Relaxed structures: amorphous Al35Hf23Lu23Ti19 oxide

A learned potential made each cell by melting and quenching, and DFT then relaxed it at 0 K.

A cell of the glass, with its volume free (Al13Hf8Lu9O63Ti7), relaxed in r2SCAN+rVV10:
100
Lattice="10.8155 0 0 0 10.8155 0 0 0 10.8155" pbc="T T T"
O 1.13 2.299 0.142
Al 2.393 1.029 0.332
Lu 8.117 2.653 0.287
O 1.863 10.159 0.33
O 1.14 7.183 0.425
Lu 7.04 6.171 0.534
O 3.976 7.314 0.524
Ti 4.916 8.835 0.634
O 2.758 4.734 0.744
Al 0.66 8.9 0.671
O 6.134 10.481 0.726
O 9.162 7.091 0.808
Lu 8.34 9.476 0.796
Al 2.618 6.455 1.138
O 8.723 0.746 1.154
O 3.787 1.741 1.155
Al 1.399 3.721 1.177
O 10.765 4.731 1.218
O 6.405 4.188 1.296
O 6.485 8.063 1.404
O 10.527 9.188 2.054
Hf 5.072 0.622 2.17
O 4.256 9.503 2.372
O 8.579 3.048 2.461
O 6.65 1.609 2.725
Al 8.645 1.207 2.85
O 1.685 3.096 2.781
O 7.571 6.219 2.933
O 2.667 6.847 2.906
O 7.869 9.483 2.967
Lu 9.434 5.006 3.124
O 10.534 0.828 3.18
Al 6.997 7.901 3.173
Hf 6.599 3.594 3.257
O 4.716 4.197 3.531
Al 0.226 9.954 3.498
O 0.009 6.488 3.668
O 4.021 1.322 3.838
Al 0.512 2.233 3.815
Ti 3.821 8.238 3.836
O 5.36 7.384 3.91
O 1.916 9.779 3.967
Hf 3.191 3.253 4.274
O 10.236 3.402 4.378
Ti 1.548 6.333 4.417
O 8.444 0.696 4.65
Al 8.388 9.725 4.644
O 7.853 4.478 4.684
O 10.141 9.312 4.941
O 1.672 1.76 5.016
Hf 2.953 0.197 5.099
O 7.552 8.214 5.076
O 6.454 2.483 5.175
O 1.909 4.705 5.234
O 4.44 9.523 5.236
O 2.771 7.536 5.31
Lu 6.82 6.197 5.506
Lu 8.667 2.726 5.678
O 3.846 2.884 6.094
O 0.536 6.798 6.238
Al 10.486 8.382 6.419
O 5.452 4.862 6.586
Ti 5.792 2.971 6.728
Al 4.968 8.908 6.827
O 9.962 4.072 6.868
Al 2.175 7.618 7.004
O 2.823 0.296 7.075
O 5.705 7.301 7.128
Hf 0.896 4.893 7.258
O 8.033 6.289 7.423
O 7.487 3.289 7.511
O 0.98 8.888 7.502
O 9.135 8.891 7.453
O 6.353 9.657 7.594
O 5.224 1.526 7.743
O 3.533 8.474 7.73
O 2.564 6.047 7.802
Hf 3.211 2.16 7.866
Ti 7.412 8.069 7.967
Hf 4.58 5.75 8.144
O 1.377 3.121 8.186
Hf 8.76 4.602 8.394
O 4.074 3.835 8.684
O 0.325 0.536 8.78
Ti 9.782 10.107 8.829
O 10.65 5.62 8.905
Lu 2.426 9.961 8.867
Lu 6.047 0.272 9.336
Al 0.311 2.215 9.325
O 9.533 2.843 9.409
O 8.258 10.737 9.419
O 3.073 1.134 9.554
O 7.353 7.998 9.696
O 5.591 5.575 9.818
O 4.435 9.638 9.891
O 10.249 9.094 10.214
O 6.246 2.215 10.257
O 8.552 4.968 10.386
Lu 4.77 3.658 10.762
Ti 10.279 6.041 10.802

A cell of the glass, with its volume free (Al12Hf9Lu8O62Ti7), relaxed in r2SCAN+rVV10:
98
Lattice="10.575 0 0 0 10.575 0 0 0 10.575" pbc="T T T"
O 0.712 7.381 0.017
O 4.321 1.166 0.246
Hf 1.082 2.571 0.241
Lu 4.245 4.028 0.19
Hf 9.842 6.02 0.323
Al 3.696 7.219 0.307
Lu 1.145 9.55 0.338
Al 5.401 10.388 0.626
O 3.039 5.677 0.699
O 8.287 7.317 0.739
O 9.669 10.053 0.69
Al 7.365 3.216 0.818
O 5.374 7.077 0.837
O 2.945 8.551 1.134
O 8.42 4.636 1.183
O 7.072 10.487 1.223
Ti 6.832 6.219 1.383
O 2.648 3.009 1.522
Ti 8.978 0.954 1.588
O 6.001 4.393 1.626
O 10.308 2.218 1.75
Al 3.514 1.472 1.949
O 10.531 5.721 2.169
O 2.238 0.277 2.281
O 7.609 2.304 2.348
O 4.794 10.252 2.3
Lu 2.051 5.188 2.569
Al 3.251 9.459 2.581
O 4.935 2.113 2.835
Hf 9.506 4.063 3.041
O 7.087 6.714 3.1
Al 5.438 3.759 3.202
O 8.876 0.154 3.334
Hf 6.483 0.73 3.329
O 3.972 4.644 3.403
O 0.818 3.8 3.602
Lu 8.469 8.521 3.842
O 3.185 8.456 3.959
O 6.563 9.533 4.245
O 9.245 2.596 4.472
O 10.311 7.589 4.548
O 6.429 4.191 4.558
O 8.666 5.167 4.566
O 2.203 6.017 4.685
Al 6.887 5.963 4.847
Al 3.86 5.374 4.988
O 6.651 1.616 5.087
O 5.162 6.502 5.126
Hf 10.002 0.833 5.223
Hf 1.571 7.972 5.211
O 4.067 0.6 5.261
Lu 4.932 8.626 5.28
O 1.081 9.978 5.309
Lu 1.302 3.878 5.639
O 7.644 7.538 5.601
O 8.998 9.751 5.748
Hf 7.918 3.35 5.893
O 1.153 1.772 6.032
O 3.462 4.098 6.096
Lu 9.46 6.472 6.33
Al 5.335 1.414 6.388
Hf 2.565 0.3 6.451
O 9.929 4.323 6.555
O 3.179 8.774 6.588
O 8.92 1.648 6.749
O 7.25 5.353 6.837
O 0.934 7.093 6.904
Hf 7.529 9.408 6.99
O 5.711 10.308 7.018
O 6.277 2.783 7.17
O 5.683 7.851 7.435
O 3.779 1.898 7.552
Al 3.299 3.679 7.827
O 1.591 4.351 7.819
Al 6.887 6.676 8.007
O 8.131 7.922 8.258
Ti 4.358 8.879 8.324
Ti 10.446 4.225 8.392
O 8.412 3.553 8.456
O 3.246 10.321 8.457
Ti 6.417 4.062 8.567
O 4.606 4.588 8.612
O 8.166 10.532 8.575
Ti 8.871 1.764 8.684
O 10.049 6.062 8.711
Ti 1.193 7.447 8.723
O 0.809 9.11 8.742
O 0.023 2.262 8.9
O 3.221 7.595 9.171
Al 3.288 1.284 9.321
O 2.8 3.003 9.521
O 6.853 5.7 9.46
O 5.529 9.321 9.809
O 6.186 3.08 10.07
O 1.757 0.822 10.181
Lu 7.939 9.151 10.214
O 0.282 4.331 10.344
O 8.407 1.922 10.549

A cell of the glass, with its volume free (Al13Hf8Lu9O63Ti7), relaxed in r2SCAN+rVV10:
100
Lattice="10.86 0 0 0 10.86 0 0 0 10.86" pbc="T T T"
O 10.389 7.35 0.057
Ti 9.391 3.5 0.262
O 9.03 9.925 0.497
Al 8.999 8.214 0.744
O 10.854 4.408 0.784
O 2.39 5.719 0.896
O 2.751 3.041 1.108
Ti 5.626 7.995 1.052
O 1.204 10.353 1.055
Al 4.452 2.317 1.173
O 7.797 3.457 1.238
O 6.227 6.189 1.186
Al 2.18 8.886 1.209
O 6.388 9.645 1.233
O 9.631 1.803 1.281
Ti 1.75 1.187 1.375
O 3.954 8.747 1.498
O 3.539 0.791 1.619
Ti 7.58 1.66 1.641
O 4.87 3.943 1.907
Lu 0.384 6.362 1.964
Al 3.15 4.564 2.054
O 5.861 1.564 2.19
O 9.126 7.402 2.249
O 1.458 8.092 2.615
Lu 4.897 10.423 2.668
Al 10.013 1.65 2.988
Hf 5.798 5.441 2.958
O 0.91 1.502 3.081
O 3.825 5.88 3.215
O 5.932 7.612 3.191
O 8.418 0.951 3.287
O 2.244 4.023 3.514
O 7.799 5.152 3.681
Al 8.832 6.617 3.736
O 10.446 5.942 3.953
O 10.162 3.011 4.122
O 6.463 10.277 4.206
O 3.553 10.054 4.333
Al 1.152 2.898 4.37
Al 7.248 0.935 4.716
Al 8.763 3.934 4.682
Lu 1.833 8.649 4.743
O 7.461 2.749 4.862
O 5.345 4.651 4.852
Hf 3.177 5.137 5.045
Hf 6.39 8.46 4.958
O 8.075 7.43 5.097
O 5.334 1.475 5.272
O 2.149 1.847 5.53
Al 5.859 3.113 5.546
O 2.167 6.725 5.52
O 10.815 8.36 5.721
O 1.255 4.193 5.758
Hf 3.619 0.401 5.942
O 8.996 4.913 6.108
Lu 0.04 6.092 6.067
O 5.232 7.322 6.109
O 8.072 0.301 6.193
Lu 6.988 5.712 6.406
O 2.266 9.906 6.66
O 3.632 3.999 6.753
Al 2.103 3.042 6.9
O 6.243 3.817 7.098
O 7.133 8.846 7.05
Lu 9.462 9.052 7.178
O 4.982 10.203 7.181
Ti 6.987 10.691 7.567
O 3.795 1.634 7.75
O 9.818 7.056 7.931
Hf 5.322 8.134 8.102
O 6.484 6.503 8.245
O 3.297 7.69 8.198
O 6.325 1.463 8.302
O 1.275 2.905 8.346
Hf 4.812 3.341 8.449
Hf 1.963 9.257 8.544
O 0.064 9.818 8.631
O 8.305 10.424 8.853
Ti 4.562 0.473 9.092
O 1.155 5.748 9.171
O 5.855 9.847 9.394
Al 7.356 2.213 9.523
O 3.695 4.628 9.506
Ti 10.308 6.265 9.476
O 3.025 10.555 9.505
O 9.118 2.397 9.619
O 6.459 3.707 9.686
Hf 3.044 6.52 9.947
O 8.963 5.094 9.98
Lu 10.186 0.399 10.147
Lu 6.912 5.748 10.13
O 4.619 1.923 10.246
Lu 1.664 3.717 10.182
O 4.928 7.329 10.18
O 2.014 8.208 10.436
Al 7.362 9.937 10.505
O 7.526 7.98 10.623
O 0.917 1.754 10.724
O 7.27 0.963 10.818

A cell of the glass, with its volume free (Al14Hf9Lu8O65Ti7), relaxed in r2SCAN+rVV10:
103
Lattice="10.7636 0 0 0 10.7636 0 0 0 10.7636" pbc="T T T"
O 8.355 5.644 0.187
O 0.143 6.803 0.275
O 6.447 10.709 0.78
O 1.88 1.311 0.883
O 3.721 10.092 0.868
O 4.32 7.357 0.987
O 0.99 9.037 1.213
Ti 6.259 2.971 1.308
Hf 1.271 3.232 1.265
O 5.383 4.483 1.305
O 8.979 1.162 1.35
Lu 8.099 7.486 1.575
O 2.269 5.413 1.658
Al 4.986 0.079 1.811
O 10.469 4.588 1.802
Al 7.855 10.737 1.902
Al 2.299 9.886 1.962
Hf 1.115 7.059 2.079
O 5.204 1.752 2.239
Ti 4.441 7.724 2.722
O 8.201 9.251 2.677
O 7.361 3.196 2.763
O 10.02 7.062 2.822
O 0.358 1.979 2.948
O 2.588 3.251 2.86
O 2.58 8.322 2.927
O 6.287 7.465 2.959
O 4.892 9.709 3.142
O 2.576 0.213 3.27
Lu 6.197 5.259 3.416
O 4.139 6.072 3.404
O 7.347 0.705 3.499
Hf 9.2 1.997 3.542
Al 2.765 4.917 3.457
Al 10.026 5.165 3.466
Al 1.982 1.819 3.631
O 8.278 5.784 3.709
O 1.09 5.601 3.82
Al 6.147 2.085 4.023
O 5.082 3.504 4.175
Lu 6.662 9.343 4.345
O 9.647 3.691 4.373
Al 9.393 7.316 4.527
O 10.603 8.56 4.856
O 5.13 0.969 5.03
Hf 3.459 10.441 5.09
O 9.686 1.073 5.278
O 2.404 1.671 5.304
O 2.908 4.837 5.279
O 8.008 7.934 5.393
O 7.424 2.444 5.503
O 10.068 5.955 5.513
Al 4.557 4.341 5.638
O 6.096 5.285 5.635
O 4.747 8.94 5.581
Al 1.166 5.48 5.677
Lu 8.196 4.657 5.869
O 1.699 10.12 6.175
O 1.695 7.105 6.335
Ti 0.507 8.833 6.444
Lu 0.685 1.702 6.527
O 6.941 10.034 6.565
Al 4.955 1.545 6.701
O 0.829 3.95 6.704
Hf 8.258 0.979 6.752
Al 8.224 8.816 6.857
O 4.584 3.215 6.994
O 4.063 0.121 7.149
O 9.632 9.819 7.064
Al 5.107 9.414 7.285
O 6.378 1.495 7.841
O 9.459 1.901 7.999
O 7.744 4.704 7.961
Ti 2.461 7.154 8.059
O 4.157 8.043 8.068
O 2.663 5.34 8.227
O 0.717 8.084 8.311
O 7.75 8.084 8.311
O 1.625 2.079 8.402
Lu 6.069 3.623 8.502
Ti 1.363 4.046 8.516
O 10.727 5.072 9.03
O 5.676 9.78 9.063
Lu 7.182 6.308 9.295
O 7.974 0.11 9.386
O 5.333 5.347 9.393
O 2.509 9.742 9.503
Ti 6.128 0.814 9.657
Al 7.54 9.152 9.747
Hf 2.438 0.918 9.818
O 4.446 1.459 9.842
O 0.18 0.118 9.854
O 2.645 7.237 9.98
Hf 9.496 1.399 10.061
Hf 4.144 8.634 10.133
Hf 0.267 8.843 10.118
O 6.918 2.519 10.333
O 2.277 3.734 10.33
O 10.408 3.094 10.61
O 9.076 8.79 10.646
Ti 10.064 5.134 10.747
Lu 3.656 5.396 10.711
O 6.579 7.962 10.681

A cell of the glass, with its volume free (Al13Hf9Lu9O65Ti7), relaxed in r2SCAN+rVV10:
103
Lattice="10.6771 0 0 0 10.6771 0 0 0 10.6771" pbc="T T T"
O 4.976 5.881 0.191
Hf 7.468 1.869 0.311
O 10.427 4.12 0.396
O 2.449 5.271 0.429
O 0.201 6.958 0.636
O 3.89 3.273 0.835
O 5.642 1.445 0.89
O 3.355 10.559 0.972
Al 8.915 4.78 1.131
O 0.653 10.067 1.104
O 9.155 1.256 1.155
O 7.201 10.122 1.215
Lu 3.651 6.951 1.416
O 7.71 3.558 1.5
O 1.976 2.019 1.669
O 5.112 8.555 1.673
Ti 5.239 10.561 1.711
Hf 0.037 2.536 1.782
O 8.954 8.106 1.774
Ti 6.924 7.981 1.963
Al 1.92 0.283 2.078
Hf 9.405 10.129 2.127
Ti 2.866 3.83 2.307
O 6.712 6.321 2.578
O 9.429 5.479 2.679
Hf 10.613 7.12 2.68
O 1.089 4.165 2.759
O 1.996 7.392 2.827
O 0.205 0.779 3.063
O 3.691 5.308 3.125
O 5.255 0.254 3.424
O 9.63 3.048 3.476
O 10.52 8.929 3.526
O 2.463 0.067 3.739
O 6.877 8.725 3.68
Lu 7.518 3.956 3.763
O 8.603 10.641 3.849
O 3.34 2.905 3.932
Al 10.54 4.51 4.22
Al 0.956 9.995 4.323
Lu 5.979 6.859 4.511
O 7.25 1.972 4.576
O 0.472 6.282 4.6
Ti 2.306 7.011 4.606
Hf 6.816 10.625 4.656
Al 4.046 4.33 4.819
O 5.75 4.729 4.841
O 4.071 7.801 4.822
Lu 9.428 1.606 5.037
O 8.997 4.854 5.212
Hf 2.33 1.757 5.368
O 0.938 3.506 5.42
O 1.817 8.723 5.369
O 0.599 0.481 5.628
O 2.888 5.503 5.647
Al 3.704 9.22 5.88
O 7.319 7.273 6.12
O 5.527 9.484 6.248
O 3.252 0.246 6.268
O 3.686 3.244 6.408
O 7.916 0.065 6.5
Lu 9.185 6.393 6.695
O 9.068 2.59 6.994
O 9.962 8.763 7.006
Hf 1.97 4.302 7.147
Al 6.251 8.11 7.192
O 6.15 2.392 7.263
Lu 1.328 9.923 7.317
O 1.472 2.201 7.518
O 3.164 8.691 7.527
Ti 7.61 3.375 7.802
O 7.779 5.171 7.816
Ti 8.869 9.891 7.819
Lu 5.792 0.338 7.929
Al 4.591 3.007 8.004
O 5.18 7.031 8.074
O 0.236 4.42 8.284
O 2.194 6.082 8.319
O 7.29 8.9 8.347
O 10.299 0.359 8.356
Hf 10.395 2.47 8.544
Al 3.463 7.298 8.508
O 4.241 1.447 8.757
O 3.06 3.751 8.94
O 10.075 6.887 8.915
O 5.524 4.06 9.134
O 7.404 0.49 9.397
O 8.387 2.929 9.431
O 1.958 10.342 9.409
Lu 6.55 5.985 9.517
O 5.157 9.767 9.728
Hf 0.834 5.607 9.916
O 9.467 9.421 10.018
Al 3.439 9.592 10.112
Al 6.918 9.559 10.109
Al 0.263 10.556 10.106
Lu 2.766 1.854 10.193
O 3.112 7.886 10.16
O 0.502 1.713 10.297
Al 4.058 4.517 10.291
Ti 9.264 7.552 10.422
O 8.407 5.845 10.597
O 7.214 7.894 10.617

A cell of the glass, with its volume free (Al13Hf8Lu9O63Ti7), relaxed in r2SCAN+rVV10:
100
Lattice="10.6799 0 0 0 10.6799 0 0 0 10.6799" pbc="T T T"
O 5.211 9.599 0.021
Lu 1.283 2.826 0.239
O 9.091 6.096 0.204
O 2.708 1.006 0.431
Ti 10.647 10.206 0.62
O 0.188 8.208 0.681
Ti 8.88 4.121 0.915
Lu 3.249 5.657 0.92
O 5.188 6.616 0.86
O 2.882 7.872 0.919
O 7.149 8.165 0.981
O 8.745 10.224 0.983
Ti 7.501 1.203 1.243
O 5.971 2.351 1.443
Ti 10.531 6.58 1.545
O 8.688 2.462 1.672
Hf 5.101 8.414 1.742
O 10.198 4.707 2.131
O 7.463 5.12 2.079
O 0.734 10.388 2.211
O 4.514 4.482 2.312
O 1.746 2.646 2.353
O 1.598 6.184 2.42
Ti 6.207 3.846 2.533
O 6.706 0.116 2.595
Hf 2.611 0.731 2.611
Hf 8.114 9.102 2.639
O 3.518 9.515 2.606
O 9.242 7.352 2.734
Al 2.478 7.949 2.72
O 3.962 7.064 3.221
O 4.229 1.348 3.518
Lu 1.169 4.266 3.565
O 6.473 8.265 3.552
Al 4.354 5.482 3.806
O 1.143 8.254 3.817
O 9.268 10.044 3.849
Al 5.911 1.13 3.941
O 6.742 2.725 3.923
Al 0.282 9.818 4.071
Lu 8.057 6.216 4.202
O 6.008 5.147 4.304
O 1.664 0.178 4.44
O 3.144 4.488 4.561
O 10.346 6.035 5.105
O 0.45 3.368 5.333
O 8.336 4.369 5.345
O 6.307 0.328 5.44
Al 0.72 7.435 5.357
Al 6.618 3.842 5.47
Lu 5.991 8.937 5.657
Al 3.565 3.307 5.796
Al 2.606 0.104 5.909
O 5.211 2.776 5.912
O 10.598 8.973 5.859
Al 9.952 4.521 5.968
O 7.534 7.329 6.045
O 3.84 9.515 5.976
O 2.642 1.852 6.143
O 2.088 7.198 6.354
O 5.043 7.307 6.9
Al 3.434 8.041 6.946
O 6.237 4.793 6.965
Ti 1.078 2.652 7.073
O 10.449 1.459 7.225
O 2.864 4.109 7.194
Lu 5.9 1.303 7.39
O 1.77 10.44 7.435
Ti 6.7 6.55 7.495
O -0.001 4.321 7.595
O 7.624 2.57 7.769
Hf 0.02 9.484 7.77
O 6.086 9.828 8.018
O 8.277 5.376 8.302
O 0.124 7.549 8.529
Al 6.9 4.038 8.581
O 3.309 8.607 8.645
Hf 3.976 4.629 8.696
O 9.147 10.222 8.731
O 4.024 0.604 8.801
O 5.316 3.011 8.814
Lu 9.209 1.772 8.944
O 1.673 2.174 8.853
Al 4.651 9.642 9.041
Al 2.245 0.505 9.107
O 5.761 5.553 9.146
Hf 10.106 5.607 9.077
O 7.228 7.548 9.052
O 3.085 6.215 9.425
O 1.17 9.828 9.712
Lu 7.425 9.492 9.844
Hf 1.8 7.748 9.901
O 7.154 1.056 10.139
O 9.999 3.701 10.11
O 7.366 4.136 10.41
Lu 4.62 1.933 10.522
O 3.338 3.753 10.462
O 0.94 5.865 10.584
O 10.547 1.201 10.656
Hf 6.962 6.275 10.653
